Relaxed structures: Fm-3m PbS(100) on Fm-3m LiI(100)

1 cell of PbS(100) on 1 of LiI(100), with [01-1] along [011]; the film is strained by +0.4% and +0.4% in the plane and +0.1% along its normal. The learned potential PET-MAD placed the film on the substrate, for up to three pairs of terminations. DFT then relaxed up to 6 Å on each side of the interface, with the rest of the substrate held and the rest of the film rigid, and the same atoms of each slab alone.

The interface (7 I, 7 Li, 8 Pb and 8 S atoms), relaxed in r2SCAN+rVV10:
30
Lattice="4.2215 0 0 0 4.2215 0 0 0 56" pbc="T T F"
I 2.116 2.107 7.131
Li 0.005 0.001 7.397
Li 2.124 2.118 10.06
I 0.003 4.219 10.191
Li 0 0 13.11
I 2.111 2.111 13.11
I 0 0 16.095
Li 2.111 2.111 16.095
Li 0 0 19.08
I 2.111 2.111 19.08
Li 2.13 2.111 21.958
I 0.01 4.218 22.051
I 2.123 2.099 24.959
Li 0.014 4.204 25.462
S 0.011 4.204 28.044
Pb 2.11 2.079 28.186
Pb 0.001 4.193 31.034
S 2.114 2.083 31.069
Pb 2.114 2.081 34.028
S 0.003 4.192 34.028
S 2.114 2.081 37.003
Pb 0.003 4.192 37.003
Pb 2.114 2.081 39.978
S 0.003 4.192 39.978
S 2.114 2.081 42.954
Pb 0.003 4.192 42.954
Pb 2.116 2.081 46.064
S 0.008 4.19 46.104
S 2.118 2.082 48.833
Pb 0.006 4.188 48.872

The strained slab of Fm-3m PbS(100) alone (8 Pb and 8 S atoms), relaxed in r2SCAN+rVV10:
16
Lattice="4.2215 0 0 0 4.2215 0 0 0 34.56" pbc="T T F"
Pb 2.116 2.066 6.897
S 0.008 4.186 6.937
S 2.12 2.075 9.666
Pb 0.006 4.187 9.705
Pb 2.114 2.075 12.819
S 0.003 4.185 12.819
S 2.114 2.075 15.794
Pb 0.003 4.185 15.794
Pb 2.114 2.075 18.769
S 0.003 4.185 18.769
S 2.114 2.075 21.744
Pb 0.003 4.185 21.744
Pb 2.116 2.075 24.855
S 0.008 4.184 24.895
S 2.118 2.075 27.624
Pb 0.006 4.181 27.663
